Relaxed surfaces of Zr2C (P-3m1)

Miller indices refer to the conventional cell with roughly a = 3.3 Å, c = 5.4 Å. A slab's termination, or an adsorbate's site, needn't be the most stable one. Unless it was free, the lattice is the bulk crystal's, which may come from another functional.

A (0001) slab (2 C and 4 Zr atoms), relaxed in r2SCAN:
6
Lattice="3.3241 0 0 -1.662 2.8787 0 0 0 22.9941" pbc="T T F"
Zr 1.662 0.96 7.538
C 0 0 8.757
Zr 0 1.919 10.055
Zr 1.662 0.96 12.939
C 0 0 14.237
Zr 0 1.919 15.456

A (0001) slab with CO added as an adsorbate (9 C, 1 O and 16 Zr atoms, net moment 2.3 μB), relaxed in r2SCAN with the first 12 atoms held:
26
Lattice="6.6482 0 0 -3.3241 5.7575 0 0 0 22.9941" pbc="T T F"
Zr 1.662 0.96 6.288
Zr 4.986 0.96 6.288
Zr 0 3.838 6.288
Zr 3.324 3.838 6.288
C 0 0 7.507
C 3.324 0 7.507
C -1.662 2.879 7.507
C 1.662 2.879 7.507
Zr 0 1.919 8.805
Zr 3.324 1.919 8.805
Zr -1.662 4.798 8.805
Zr 1.662 4.798 8.805
Zr 1.498 0.852 11.685
Zr 4.85 0.886 11.694
Zr -0.152 3.751 11.661
Zr 3.201 3.783 11.691
C 1.526 2.793 12.916
C 4.819 2.783 12.968
C -0.143 5.702 12.957
C 3.17 5.682 12.956
Zr -0.154 1.859 14.232
Zr 3.127 1.867 14.203
Zr 1.495 4.713 14.227
Zr -1.706 4.659 14.266
C -0.16 3.768 15.484
O 0.966 3.117 15.798

A (0001) slab (8 C and 16 Zr atoms, net moment 1 μB), relaxed in r2SCAN with the first 12 atoms held:
24
Lattice="6.6482 0 0 -3.3241 5.7575 0 0 0 22.9941" pbc="T T F"
Zr 1.662 0.96 6.288
Zr 4.986 0.96 6.288
Zr 0 3.838 6.288
Zr 3.324 3.838 6.288
C 0 0 7.507
C 3.324 0 7.507
C -1.662 2.879 7.507
C 1.662 2.879 7.507
Zr 0 1.919 8.805
Zr 3.324 1.919 8.805
Zr -1.662 4.798 8.805
Zr 1.662 4.798 8.805
Zr 1.465 0.841 11.69
Zr 4.806 0.852 11.696
Zr -0.197 3.72 11.689
Zr 3.144 3.73 11.696
C 1.472 2.765 12.979
C 4.799 2.766 12.99
C -0.19 5.643 12.98
C 3.137 5.645 12.99
Zr -0.186 1.807 14.209
Zr 3.136 1.806 14.205
Zr -1.848 4.686 14.209
Zr 1.474 4.685 14.205

A (01-11) slab (5 C and 10 Zr atoms), relaxed in r2SCAN:
15
Lattice="3.3241 0 0 -1.662 6.1705 0 0 0 25.6992" pbc="T T F"
Zr 0 4.6 7.672
C 1.662 6.12 7.757
Zr 1.662 1.495 8.046
Zr 1.662 5.887 10.095
C 1.662 1.333 10.305
Zr 0 2.904 10.529
Zr 1.662 1.121 12.595
C 0 2.686 12.85
Zr 1.662 4.252 13.104
Zr 0 2.468 15.17
C 1.662 4.039 15.394
Zr 0 5.656 15.605
Zr 1.662 3.877 17.653
C 0 5.422 17.942
Zr 0 0.772 18.027

A (01-12) slab (6 C and 12 Zr atoms), relaxed in r2SCAN:
18
Lattice="3.3241 0 0 0 7.9332 0 0 0 25.4228" pbc="T T F"
Zr 1.662 1.51 7.61
C 0 7.9 7.782
Zr 1.662 6.398 8.135
Zr 0 3.654 9.494
C 1.662 2.084 9.745
Zr 0 0.474 10.069
Zr 1.662 5.742 11.425
C 0 4.174 11.728
Zr 1.662 2.601 11.989
Zr 0 7.845 13.434
C 1.662 6.272 13.695
Zr 0 4.704 13.997
Zr 1.662 2.039 15.354
C 0 0.429 15.678
Zr 1.662 6.792 15.929
Zr 0 4.048 17.287
C 1.662 2.546 17.641
Zr 0 1.003 17.813

A (10-10) slab (4 C and 8 Zr atoms), relaxed in r2SCAN:
12
Lattice="3.3241 0 0 0 5.4578 0 0 0 25.5554" pbc="T T F"
Zr 0 4.151 7.71
C 1.662 5.385 8.414
Zr 0 1.23 9.398
Zr 1.662 4.122 10.402
C 0 5.438 11.348
Zr 1.662 1.254 12.268
Zr 0 4.204 13.288
C 1.662 0.02 14.208
Zr 0 1.336 15.154
Zr 1.662 4.228 16.157
C 0 0.073 17.142
Zr 1.662 1.307 17.846

A (11-26) slab (13 C and 26 Zr atoms), relaxed in r2SCAN:
39
Lattice="5.7575 0 0 0 11.3681 0 0 0 26.8002" pbc="T T F"
Zr 1.093 0.55 7.676
Zr 3.79 10.407 8.363
C 2.853 1.009 8.689
Zr 0.932 9.06 9.129
C 5.747 11.148 9.399
Zr 4.617 1.734 9.705
Zr 3.821 7.554 9.939
C 2.87 9.592 10.225
Zr 1.926 0.297 10.619
Zr 0.93 6.08 10.731
C 5.739 8.137 11
Zr 4.797 10.254 11.329
Zr 3.825 4.625 11.538
C 2.848 6.694 11.795
Zr 1.886 8.769 12.131
Zr 0.948 3.173 12.289
C 5.739 5.239 12.605
Zr 4.771 7.315 12.929
Zr 3.861 1.709 13.036
C 2.879 3.783 13.4
Zr 1.896 5.856 13.764
Zr 0.986 0.25 13.872
C 0.018 2.326 14.195
Zr 4.809 4.392 14.511
Zr 3.871 10.165 14.669
C 2.909 0.871 15.005
Zr 1.932 2.94 15.262
Zr 0.961 8.679 15.471
C 0.019 10.796 15.8
Zr 4.827 1.485 16.069
Zr 3.832 7.268 16.181
C 2.887 9.342 16.575
Zr 1.937 0.011 16.861
Zr 1.14 5.831 17.095
C 0.01 7.785 17.401
Zr 4.826 9.873 17.672
C 2.905 6.556 18.111
Zr 1.967 8.526 18.437
Zr 4.665 7.015 19.124

A (11-21) slab (7 C and 14 Zr atoms), relaxed in r2SCAN:
21
Lattice="5.7575 0 0 2.8787 5.7052 0 0 0 25.2786" pbc="T T F"
Zr 6.855 3.697 7.603
C 2.853 4.747 8.049
Zr 1.703 0.311 8.329
Zr 3.823 3.065 9.132
C 5.751 4.342 9.386
Zr 7.687 5.538 9.938
Zr 6.713 2.578 10.625
C 2.889 3.788 11.066
Zr 4.807 5.015 11.413
Zr 3.864 2.091 12.255
C 5.757 3.284 12.639
Zr 7.651 4.478 13.023
Zr 0.95 1.553 13.866
C 2.868 2.781 14.212
Zr 4.802 3.991 14.653
Zr 3.828 1.031 15.341
C 5.764 2.227 15.893
Zr 1.935 3.504 16.147
Zr 1.175 0.552 16.949
C 2.905 1.821 17.23
Zr 4.66 2.872 17.676

A (02-21) slab (8 C and 16 Zr atoms), relaxed in r2SCAN:
24
Lattice="3.3241 0 0 -1.662 11.2888 0 0 0 25.9514" pbc="T T F"
Zr 0 4.608 7.739
C 1.662 5.991 8.117
Zr 0 7.443 8.801
Zr 1.662 10.461 9.023
C 1.662 0.609 9.457
Zr 0 2.109 10.025
Zr 1.662 5.203 10.36
C 0 6.722 10.96
Zr 1.662 8.213 11.506
Zr 0 11.206 11.673
C 0 1.443 12.231
Zr 1.662 2.905 12.801
Zr 0 6.043 13.151
C 1.662 7.505 13.72
Zr 0 9.03 14.278
Zr 0 0.735 14.445
C 1.662 2.226 14.992
Zr 0 3.745 15.591
Zr 1.662 6.839 15.927
C 0 8.339 16.494
Zr 1.662 9.775 16.928
Zr 1.662 1.505 17.151
C 0 2.957 17.834
Zr 1.662 4.34 18.212

A (10-13) slab (14 C and 28 Zr atoms), relaxed in r2SCAN:
42
Lattice="6.6482 0 0 1.662 10.2163 0 0 0 25.8588" pbc="T T F"
Zr 3.323 0.585 7.594
Zr 6.648 0.65 7.652
C 3.324 2.645 7.787
C 1.666 0.497 9.12
C 4.981 0.495 9.12
Zr 1.694 2.798 9.145
Zr 4.954 2.797 9.145
Zr 3.305 8.431 9.083
Zr 6.666 8.431 9.079
Zr 1.657 5.969 10.617
Zr 4.991 5.965 10.617
C 4.985 8.249 10.618
C 1.662 8.268 10.625
Zr 3.324 0.342 10.726
Zr 6.647 0.382 10.718
Zr 3.327 3.516 12.079
Zr 6.645 3.523 12.101
C 3.323 5.831 12.163
C 6.648 5.833 12.171
Zr 3.323 8.135 12.227
Zr 6.649 8.137 12.227
Zr 1.661 1.093 13.632
Zr 4.987 1.094 13.632
C 1.662 3.397 13.687
C 4.987 3.398 13.696
Zr 1.665 5.706 13.758
Zr 4.983 5.713 13.779
Zr 1.663 8.847 15.14
Zr 4.986 8.887 15.133
C 3.325 0.98 15.241
C 6.648 0.961 15.234
Zr 3.319 3.265 15.242
Zr 6.653 3.26 15.242
Zr 3.356 6.432 16.714
Zr 6.616 6.431 16.713
C 3.33 8.734 16.739
C 6.644 8.732 16.739
Zr 1.644 0.798 16.78
Zr 5.005 0.798 16.776
C 4.986 6.584 18.071
Zr 1.662 8.579 18.207
Zr 4.988 8.644 18.265

A (21-31) slab (10 C and 20 Zr atoms), relaxed in r2SCAN:
30
Lattice="6.3904 0 0 2.0676 7.659 0 0 0 25.8108" pbc="T T F"
Zr 3.657 1.203 7.688
C 5.472 0.324 8.27
Zr 1.902 3.871 8.689
Zr 3.048 7.024 8.707
C 3.739 2.819 9.137
Zr 6.474 6.598 9.695
Zr 5.756 1.871 9.862
C 2.1 5.507 10.135
Zr 2.647 1.489 10.704
Zr 4.026 4.41 10.835
C 4.659 0.464 11.328
Zr 7.39 4.17 11.743
Zr 2.305 7.047 11.887
C 2.928 3.099 12.376
Zr 5.663 6.773 12.858
Zr 4.862 2.053 12.953
C 7.597 5.727 13.435
Zr 1.83 1.779 13.924
Zr 3.135 4.656 14.068
C 3.799 0.703 14.483
Zr 6.5 4.416 14.976
Zr 7.879 7.337 15.107
C 2.036 3.319 15.675
Zr 4.77 6.955 15.949
Zr 4.051 2.228 16.116
C 6.786 6.007 16.673
Zr 1.088 1.802 17.104
Zr 2.233 4.955 17.122
C 2.986 0.843 17.541
Zr 6.869 7.623 18.123

A (31-41) slab (13 C and 26 Zr atoms), relaxed in r2SCAN:
39
Lattice="6.3904 0 0 0.3385 10.345 0 0 0 25.9006" pbc="T T F"
Zr 3.616 1.524 7.702
C 5.411 0.662 8.368
Zr 1.792 4.204 8.498
Zr 1.289 10.134 8.898
C 3.714 3.292 8.968
Zr 6.543 6.944 9.201
Zr 5.716 2.37 9.794
C 2.013 5.946 9.762
Zr 4.713 9.78 9.928
Zr 3.982 5.016 10.494
C 0.357 8.751 10.461
Zr 2.616 2.082 10.679
Zr 2.3 7.714 11.244
C 4.645 1.125 11.393
Zr 0.934 4.819 11.5
Zr 0.238 0.116 12.038
C 2.916 3.856 12.181
Zr 5.666 7.579 12.208
Zr 4.85 2.877 12.851
C 1.203 6.578 12.95
Zr 3.947 10.28 13.05
Zr 3.13 5.578 13.693
C 5.881 9.301 13.72
Zr 1.83 2.696 13.863
Zr 1.472 8.338 14.4
C 3.813 1.687 14.507
Zr 6.496 5.443 14.657
Zr 5.842 0.729 15.222
C 2.049 4.405 15.439
Zr 4.815 8.141 15.407
Zr 4.083 3.376 15.972
Zr 2.742 0.442 16.106
C 0.393 7.211 16.139
Zr 2.253 6.213 16.699
C 5.083 9.865 16.932
Zr 1.117 3.023 17.002
Zr 0.614 8.953 17.403
C 3.047 2.15 17.533
Zr 4.842 1.288 18.198

A (11-25) slab (12 C and 24 Zr atoms), relaxed in r2SCAN:
36
Lattice="5.7575 0 0 2.8787 9.9422 0 0 0 27.1562" pbc="T T F"
Zr 1.087 0.912 7.67
Zr 6.663 9.407 8.476
C 2.845 1.457 8.644
C 5.743 0.286 9.45
Zr 3.805 8.123 9.352
Zr 4.61 2.258 9.6
Zr 6.692 6.679 10.278
C 5.746 8.743 10.399
Zr 1.923 0.904 10.623
Zr 3.827 5.297 11.205
C 2.851 7.373 11.291
Zr 7.668 9.498 11.444
Zr 6.698 3.907 12.08
C 5.738 5.994 12.217
Zr 4.768 8.084 12.368
Zr 3.852 2.512 12.92
C 2.867 4.603 13.128
Zr 7.655 6.7 13.28
Zr 0.981 1.116 13.877
C 5.769 3.214 14.028
Zr 4.784 5.304 14.237
Zr 6.747 9.675 14.788
C 2.898 1.822 14.939
Zr 1.939 3.909 15.076
Zr 3.847 8.26 15.713
C 5.785 0.444 15.865
Zr 4.809 2.519 15.951
Zr 6.713 6.913 16.533
C 5.769 9.015 16.758
Zr 1.944 1.138 16.878
Zr 4.026 5.559 17.556
C 2.893 7.53 17.707
Zr 7.71 9.635 17.804
C 5.791 6.359 18.513
Zr 4.852 8.352 18.68
Zr 7.55 6.904 19.487

A (11-26) slab (13 C and 26 Zr atoms), relaxed in r2SCAN:
39
Lattice="5.7575 0 0 0 11.3681 0 0 0 25.2043" pbc="T T F"
Zr 0.981 0.724 7.66
C 0.206 2.71 8.069
Zr 4.912 4.531 8.301
Zr 3.767 10.534 8.381
C 2.815 1.158 8.741
Zr 0.921 9.034 9.089
Zr 2.004 3.218 9.2
C 5.727 11.093 9.382
Zr 4.765 1.807 9.78
Zr 3.818 7.503 9.898
C 2.849 9.589 10.182
Zr 1.868 0.285 10.644
Zr 0.937 6.056 10.683
C 5.734 8.136 10.957
Zr 4.779 10.202 11.318
Zr 3.869 4.617 11.456
C 2.87 6.685 11.778
Zr 1.892 8.741 12.099
Zr 0.969 3.164 12.297
C 0 5.241 12.602
Zr 4.789 7.317 12.907
Zr 3.866 1.74 13.106
C 2.887 3.796 13.426
Zr 1.889 5.864 13.748
Zr 0.978 0.279 13.886
C 0.023 2.345 14.247
Zr 4.82 4.425 14.522
Zr 3.889 10.196 14.561
C 2.909 0.892 15.023
Zr 1.939 2.978 15.307
Zr 0.993 8.674 15.424
C 0.03 10.756 15.822
Zr 3.754 7.263 16.004
Zr 4.836 1.447 16.115
C 2.943 9.323 16.463
Zr 1.99 11.315 16.823
Zr 0.845 5.95 16.904
C 5.551 7.771 17.135
Zr 4.777 9.757 17.544

A (03-31) slab (11 C and 22 Zr atoms), relaxed in r2SCAN:
33
Lattice="3.3241 0 0 -1.662 16.6245 0 0 0 25.9018" pbc="T T F"
Zr 0 4.499 7.736
C 1.662 5.846 8.228
Zr 1.662 15.688 8.625
Zr 0 7.238 9.02
C 1.662 0.406 9.1
Zr 1.662 10.231 9.568
Zr 0 1.858 9.841
C 0 11.602 10.127
Zr 1.662 4.884 10.402
Zr 1.662 13.083 10.795
C 0 6.346 11.114
Zr 0 16.125 11.273
Zr 1.662 7.789 11.791
C 0 0.97 11.972
Zr 0 10.795 12.304
Zr 1.662 2.379 12.662
C 1.662 12.246 12.951
Zr 0 5.489 13.24
Zr 0 13.698 13.598
C 1.662 6.898 13.93
Zr 0 0.079 14.11
Zr 0 8.367 14.629
C 1.662 1.521 14.788
Zr 1.662 11.409 15.107
Zr 0 2.984 15.5
C 0 12.89 15.775
Zr 1.662 6.009 16.061
Zr 1.662 14.261 16.334
C 0 7.462 16.802
Zr 1.662 0.629 16.882
Zr 1.662 8.804 17.277
C 0 2.022 17.674
Zr 1.662 3.369 18.166

A (10-11) slab (10 C and 20 Zr atoms), relaxed in r2SCAN:
30
Lattice="6.3904 0 0 -1.7291 6.4194 0 0 0 27.7313" pbc="T T F"
C 4.635 6.406 7.878
Zr 3.61 2.701 8.735
Zr 2.757 5.901 8.678
Zr 0.317 1.763 9.003
Zr -0.596 5.031 8.993
C 4.697 1.264 10.041
C 3.829 4.475 10.047
Zr 2.699 0.746 11.118
Zr 1.86 3.929 11.141
Zr 4.908 3.038 11.507
Zr 4.018 6.249 11.518
C 2.933 2.511 12.6
C 2.062 5.722 12.601
Zr 0.988 1.993 13.701
Zr 0.118 5.191 13.701
Zr 4.012 1.075 14.031
Zr 3.153 4.296 14.03
C 2.066 0.557 15.131
C 1.208 3.765 15.13
Zr 0.092 0.03 16.224
Zr -0.748 3.238 16.213
Zr 2.301 2.322 16.613
Zr 1.411 5.558 16.59
C 0.303 1.804 17.69
C -0.559 5.013 17.684
Zr 4.682 1.305 18.728
Zr 3.866 4.456 18.739
Zr 1.39 0.367 18.997
Zr 0.513 3.586 19.053
C 5.026 3.082 19.854

A (31-40) slab (13 C and 26 Zr atoms), relaxed in r2SCAN:
39
Lattice="5.4578 0 0 0 11.9852 0 0 0 25.6456" pbc="T T F"
Zr 4.224 11.459 7.713
C 0.072 9.863 8.158
Zr 4.112 2.668 8.52
Zr 1.19 8.062 8.546
C 5.37 0.942 8.849
Zr 4.143 5.954 9.215
Zr 1.298 11.161 9.453
C 5.331 4.098 9.602
Zr 4.116 9.286 9.905
Zr 1.207 2.316 10.194
C 5.443 7.377 10.295
Zr 4.124 0.47 10.772
Zr 1.258 5.488 10.867
C 5.45 10.616 11.249
Zr 4.115 3.693 11.556
Zr 1.265 8.751 11.682
C 5.426 1.86 12.073
Zr 4.224 6.9 12.249
Zr 1.259 0.028 12.559
C 0 5.071 12.823
Zr 4.199 10.113 13.087
Zr 1.234 3.241 13.397
C 0.032 8.281 13.572
Zr 4.193 1.39 13.964
Zr 1.343 6.448 14.09
C 0.007 11.511 14.396
Zr 4.2 4.653 14.778
Zr 1.334 9.671 14.874
C 0.015 2.764 15.35
Zr 4.251 7.825 15.451
Zr 1.341 0.856 15.741
C 0.127 6.043 16.044
Zr 4.16 10.965 16.192
Zr 1.315 4.187 16.43
C 0.088 9.199 16.797
Zr 4.267 2.079 17.099
Zr 1.346 7.474 17.125
C 5.386 0.278 17.488
Zr 1.234 10.668 17.932

A (20-21) slab (16 C and 32 Zr atoms), relaxed in r2SCAN:
48
Lattice="6.6482 0 0 1.662 11.2888 0 0 0 26.1343" pbc="T T F"
Zr 1.635 4.241 7.812
Zr 5.01 4.242 7.817
C 6.649 0.035 7.877
Zr 1.626 1.052 8.8
Zr 5.022 1.054 8.802
C 3.322 5.262 8.802
C 6.648 5.235 8.863
Zr 1.662 9.62 9.108
Zr 4.986 9.628 9.171
Zr 1.658 6.231 10.122
Zr 4.988 6.262 10.115
C 3.32 10.578 10.281
C 6.653 10.577 10.282
Zr 3.327 3.519 10.414
Zr 6.646 3.477 10.427
Zr 3.325 0.283 11.552
Zr 6.647 0.251 11.574
C 1.665 4.536 11.678
C 4.982 4.545 11.676
Zr 3.341 8.844 11.806
Zr 6.632 8.84 11.807
Zr 3.32 5.521 12.903
Zr 6.652 5.518 12.904
C 1.662 9.81 13.069
C 4.986 9.831 13.065
Zr 1.666 2.831 13.232
Zr 4.982 2.835 13.23
Zr 3.307 10.798 14.328
Zr 6.665 10.801 14.328
C 3.321 3.816 14.457
C 6.652 3.807 14.458
Zr 1.661 8.07 14.583
Zr 4.987 8.101 14.561
Zr 1.659 4.834 15.72
Zr 4.988 4.875 15.707
C 3.329 9.064 15.853
C 6.644 9.064 15.853
Zr 3.328 2.121 16.013
Zr 6.646 2.09 16.019
Zr 1.662 10.013 16.964
Zr 4.987 10.021 17.026
C 1.665 3.09 17.332
C 4.986 3.117 17.271
Zr 3.36 7.301 17.334
Zr 6.612 7.299 17.332
Zr 3.351 4.111 18.323
Zr 6.624 4.11 18.318
C 4.986 8.318 18.258

A (12-32) slab (11 C and 22 Zr atoms), relaxed in r2SCAN:
33
Lattice="6.3904 0 0 2.9322 8.0863 0 0 0 25.3724" pbc="T T F"
Zr 4.652 6.947 7.58
C 6.406 0.052 7.803
Zr 4.483 1.065 7.969
Zr 1.069 1.836 8.584
C 5.469 2.96 8.676
Zr 3.596 4.142 8.847
Zr 6.561 4.835 9.541
C 4.597 6.058 9.584
Zr 9.032 7.316 9.892
Zr 5.73 7.895 10.498
C 0.851 1.055 10.698
Zr 5.256 2.242 10.855
Zr 1.938 2.905 11.508
C 6.368 4.1 11.677
Zr 4.414 5.308 11.785
Zr 7.44 5.935 12.525
C 5.526 7.146 12.686
Zr 0.68 0.27 12.848
Zr 3.705 0.898 13.587
C 1.752 2.106 13.695
Zr 6.182 3.301 13.865
Zr 2.863 3.963 14.517
C 7.268 5.15 14.674
Zr 5.322 6.396 14.875
Zr 8.41 6.976 15.48
C 3.523 0.148 15.788
Zr 1.558 1.37 15.831
Zr 4.524 2.064 16.526
C 2.651 3.245 16.697
Zr 7.05 4.369 16.789
Zr 3.637 5.14 17.404
C 8.104 6.153 17.57
Zr 6.4 7.345 17.793

A (21-30) slab (10 C and 20 Zr atoms), relaxed in r2SCAN:
30
Lattice="5.4578 0 0 0 8.7947 0 0 0 25.5179" pbc="T T F"
Zr 4.207 8.037 7.703
C 0.032 6.395 8.017
Zr 1.167 4.58 8.257
Zr 4.147 2.436 8.69
C 5.353 0.587 8.937
Zr 1.278 7.573 9.401
Zr 4.083 5.698 9.714
C 5.415 3.769 9.939
Zr 1.266 1.878 10.343
Zr 4.144 0.008 10.815
C 5.434 6.911 11.158
Zr 1.226 5.011 11.447
Zr 4.186 3.123 11.838
C 0.013 1.27 12.215
Zr 1.274 8.185 12.557
Zr 4.184 6.263 12.961
C 5.445 4.384 13.303
Zr 1.271 2.53 13.68
Zr 4.232 0.643 14.071
C 0.024 7.538 14.36
Zr 1.314 5.646 14.703
Zr 4.191 3.776 15.175
C 0.043 1.885 15.579
Zr 1.374 8.75 15.804
Zr 4.18 6.875 16.117
C 0.104 5.067 16.581
Zr 1.311 3.217 16.828
Zr 4.291 1.074 17.261
C 5.426 8.054 17.501
Zr 1.251 6.411 17.815

A (22-41) slab (13 C and 26 Zr atoms), relaxed in r2SCAN:
39
Lattice="5.7575 0 0 2.8787 11.0414 0 0 0 25.2404" pbc="T T F"
Zr 1.118 4.055 7.572
C 2.879 5.182 7.854
Zr 4.663 6.378 7.962
Zr 6.838 9.429 8.381
C 2.861 10.539 8.69
Zr 1.699 0.794 8.755
Zr 3.811 3.652 9.203
C 5.745 4.944 9.272
Zr 1.921 6.254 9.599
Zr 3.851 9.014 9.978
C 5.764 10.353 10.061
Zr 4.82 0.564 10.433
Zr 0.953 3.4 10.733
C 2.884 4.66 10.989
Zr 4.803 5.919 11.165
Zr 6.725 8.814 11.573
C 2.885 10.044 11.808
Zr 1.914 0.266 11.98
Zr 3.864 3.15 12.426
C 5.757 4.395 12.62
Zr 1.894 5.64 12.814
Zr 3.843 8.524 13.261
C 5.752 9.787 13.432
Zr 7.669 11.017 13.668
Zr 0.955 2.871 14.075
C 2.873 4.129 14.251
Zr 4.805 5.389 14.507
Zr 6.695 8.226 14.808
C 2.872 9.478 15.18
Zr 4.786 10.817 15.263
Zr 3.836 2.536 15.641
C 5.77 3.845 15.968
Zr 1.947 5.138 16.038
Zr 4.058 7.995 16.486
C 5.775 9.292 16.55
Zr 7.556 10.402 16.859
Zr 1.095 2.411 17.278
C 2.879 3.608 17.386
Zr 4.64 4.735 17.669

A (13-41) slab (13 C and 26 Zr atoms), relaxed in r2SCAN:
39
Lattice="6.3904 0 0 -0.3385 10.345 0 0 0 25.1664" pbc="T T F"
Zr 3.172 7.607 7.752
C 3.583 5.549 7.984
Zr 3.666 3.403 8.193
Zr 5.204 0.129 8.504
C 5.07 8.249 8.637
Zr 5.437 6.015 9.056
Zr 0.504 2.797 9.183
C 0.71 0.589 9.441
Zr 0.667 8.696 9.799
Zr 2.355 5.641 9.932
C 2.54 3.312 10.083
Zr 2.749 1.019 10.466
Zr 4.025 8.343 10.736
C 4.322 6.045 11.027
Zr 4.555 3.746 11.245
Zr 6.119 0.696 11.528
C 6.019 8.777 11.839
Zr -0.131 6.53 12.112
Zr 1.526 3.366 12.198
C 1.729 1.125 12.583
Zr 1.594 9.228 12.968
Zr 3.251 6.065 13.055
C 3.491 3.817 13.327
Zr 3.73 1.554 13.638
Zr 4.955 8.849 13.922
C 5.188 6.549 14.14
Zr 5.485 4.251 14.43
Zr 0.709 1.231 14.701
C 0.58 9.283 15.083
Zr 0.765 6.953 15.235
Zr 2.453 3.899 15.368
C 2.748 1.66 15.725
Zr 2.616 9.797 15.984
Zr 4.073 6.58 16.11
C 4.44 4.346 16.529
Zr 4.645 2.121 16.662
Zr 5.844 9.191 16.974
C 5.927 7.045 17.182
Zr -0.053 4.988 17.415

A (12-31) slab (10 C and 20 Zr atoms), relaxed in r2SCAN:
30
Lattice="6.3904 0 0 -2.0676 7.659 0 0 0 24.8191" pbc="T T F"
Zr 1.425 4.806 7.693
Zr 1.921 0.525 7.767
C 1.799 2.666 7.782
C 3.298 5.269 8.699
Zr 3.082 7.482 8.659
Zr 3.672 3.026 8.861
C 0.8 0.265 9.641
Zr 0.612 2.583 9.718
Zr -1.031 5.626 9.805
C 2.585 2.884 10.836
Zr 2.316 5.188 10.774
Zr 2.81 0.575 10.859
Zr 6.161 0.12 11.748
C 4.316 5.516 11.88
Zr 4.539 3.252 11.956
C 1.736 0.446 12.94
Zr 1.513 2.71 12.863
Zr -0.109 5.842 13.071
Zr 3.736 0.774 14.045
C 3.467 3.078 13.983
Zr 3.242 5.387 13.96
Zr 0.693 0.336 15.014
Zr 5.439 3.379 15.101
C -1.138 5.697 15.178
Zr 2.38 2.936 15.958
C 2.754 0.693 16.12
Zr 0.903 6.138 16.16
C 4.253 3.296 17.037
Zr 4.627 1.156 17.126
Zr 4.131 5.437 17.052

A (11-24) slab (10 C and 20 Zr atoms), relaxed in r2SCAN:
30
Lattice="5.7575 0 0 0 8.6015 0 0 0 26.4517" pbc="T T F"
Zr 1.028 1.431 7.692
Zr 3.772 0.054 8.639
C 2.828 2.04 8.567
Zr 4.588 2.968 9.428
C 5.716 0.962 9.518
Zr 0.906 7.449 9.635
Zr 1.897 1.712 10.605
C 2.845 8.205 10.603
Zr 3.822 6.133 10.732
Zr 4.774 0.454 11.576
Zr 0.935 4.842 11.729
C 5.726 6.926 11.658
Zr 1.873 7.744 12.634
Zr 3.858 3.542 12.718
C 2.859 5.642 12.706
C 0.02 4.356 13.746
Zr 4.779 6.456 13.734
Zr 1.006 2.255 13.817
Zr 1.944 5.156 14.723
C 2.91 3.072 14.793
Zr 3.863 0.943 14.875
Zr 4.814 3.865 15.72
C 0.034 1.794 15.848
Zr 0.982 8.286 15.846
Zr 1.973 2.55 16.817
C 2.921 0.435 16.934
Zr 4.048 7.031 17.024
Zr 4.864 1.343 17.812
C 0.05 7.958 17.885
Zr 1.85 8.568 18.76

A (20-21) slab (8 C and 16 Zr atoms, net moment 0.3 μB), relaxed in r2SCAN with the first 9 atoms held:
24
Lattice="3.3241 0 0 1.662 11.2888 0 0 0 25.9937" pbc="T T F"
Zr 3.324 0.247 11.535
C 1.662 4.543 11.675
Zr 3.324 8.839 11.816
Zr 3.324 5.525 12.927
C 1.662 9.821 13.067
Zr 1.662 2.828 13.208
Zr 3.324 10.802 14.318
C 3.324 3.809 14.459
Zr 1.662 8.105 14.599
Zr 1.662 4.293 7.818
C 1.662 11.244 7.854
Zr 1.662 0.976 8.641
C 3.324 5.282 8.826
Zr 1.662 9.584 9.076
Zr 1.662 6.249 10.134
C 3.324 10.549 10.267
Zr 3.324 3.534 10.413
Zr 1.662 4.87 15.703
C 3.324 9.077 15.838
Zr 3.324 2.105 16.015
Zr 1.662 10.032 16.986
Zr 3.324 7.284 17.225
C 1.662 3.126 17.306
Zr 3.324 4.153 18.3
